Relaxed crystal structures

CaMoO4 (I41/a), relaxed in PBEsol:
{"group": "I4_1/a", "origin": 2, "cell": {"a": 5.205, "c": 11.307}, "sites": [["Ca", "4b", 0, 0.25, 0.625], ["Mo", "4a", 0, 0.25, 0.125], ["O", "16f", 0.1519, 0.0069, 0.2106]]}

CaMoTeO6 (P-421m), relaxed in r2SCAN+U:
{"group": "P-42_1m", "cell": {"a": 5.352, "c": 9.075}, "sites": [["Ca", "2a", 0, 0, 0], ["Mo", "2c", 0, 0.5, 0.313], ["Te", "2c", 0, 0.5, 0.7388], ["O", "4e", 0.2144, 0.7144, 0.2102], ["O", "4e", 0.1878, 0.6878, 0.8724], ["O", "4e", 0.6789, 0.1789, 0.5716]]}

CaCeMoO6 (P-1), relaxed in r2SCAN+U:
{"group": "P-1", "cell": {"a": 5.436, "b": 6.589, "c": 7.618, "alpha": 111.1, "beta": 90.58, "gamma": 67.88}, "sites": [["Mo", "2i", 0.8557, 0.3044, 0.1038], ["Ca", "2i", 0.4901, -0.0132, 0.2452], ["Ce", "2i", 0.135, 0.6791, 0.4173], ["O", "2i", 0.5969, 0.3513, 0.2881], ["O", "2i", 0.1897, 0.07, -0.0055], ["O", "2i", 0.8472, 0.5966, 0.179], ["O", "2i", 0.7155, 0.2919, 0.8897], ["O", "2i", 0.0885, 0.3139, 0.3453], ["O", "2i", 0.7512, 0.0276, 0.4898]]}

CaUMoO6 (P-1), relaxed in r2SCAN+U:
{"group": "P-1", "cell": {"a": 5.416, "b": 6.651, "c": 7.624, "alpha": 111.09, "beta": 87.75, "gamma": 67.81}, "sites": [["Mo", "2i", 0.8412, 0.2895, 0.1138], ["Ca", "2i", 0.475, 0.9888, 0.2435], ["U", "2i", 0.117, 0.6882, 0.3788], ["O", "2i", 0.5148, 0.3621, 0.2711], ["O", "2i", 0.1918, 0.0637, 0.9938], ["O", "2i", 0.8259, 0.5971, 0.2], ["O", "2i", 0.74, 0.2777, 0.8685], ["O", "2i", 0.0211, 0.2973, 0.3591], ["O", "2i", 0.7535, 0.0323, 0.4775]]}

CaCeMoO6 (P-1), no spin, relaxed in r2SCAN+U:
{"group": "P-1", "cell": {"a": 5.437, "b": 6.588, "c": 7.617, "alpha": 111.14, "beta": 90.59, "gamma": 67.9}, "sites": [["Mo", "2i", 0.8557, 0.304, 0.1039], ["Ca", "2i", 0.4901, 0.9866, 0.2452], ["Ce", "2i", 0.135, 0.679, 0.4173], ["O", "2i", 0.5969, 0.3516, 0.2884], ["O", "2i", 0.1897, 0.0693, 0.9941], ["O", "2i", 0.8471, 0.5963, 0.1791], ["O", "2i", 0.7157, 0.292, 0.8896], ["O", "2i", 0.0887, 0.3135, 0.3452], ["O", "2i", 0.7513, 0.0275, 0.4896]]}

Ca2AlMoO6 (P21/c), relaxed in r2SCAN+U:
{"group": "P2_1/n", "cell": {"a": 5.328, "b": 5.371, "c": 7.624, "beta": 89.53}, "sites": [["Ca", "4e", 0.9936, 0.0378, 0.2467], ["Al", "2c", 0, 0.5, 0], ["Mo", "2b", 0.5, 0, 0], ["O", "4e", 0.0716, 0.4836, 0.2427], ["O", "4e", 0.7085, 0.2852, 0.0349], ["O", "4e", 0.2032, 0.2191, 0.9603]]}

SrCaMo2O6 (P21/m), relaxed in r2SCAN+U:
{"group": "P2_1/m", "cell": {"a": 5.574, "b": 8.037, "c": 5.564, "beta": 91.38}, "sites": [["Ca", "2e", 0.0265, 0.25, 0.5092], ["Sr", "2e", 0.5249, 0.25, 0.0098], ["Mo", "2a", 0, 0, 0], ["Mo", "2d", 0.5, 0, 0.5], ["O", "2e", 0.4455, 0.25, 0.5582], ["O", "2e", 1.0092, 0.25, 0.9339], ["O", "4f", 0.2081, 0.5466, 0.6983], ["O", "4f", 0.7083, 0.5162, 0.7933]]}
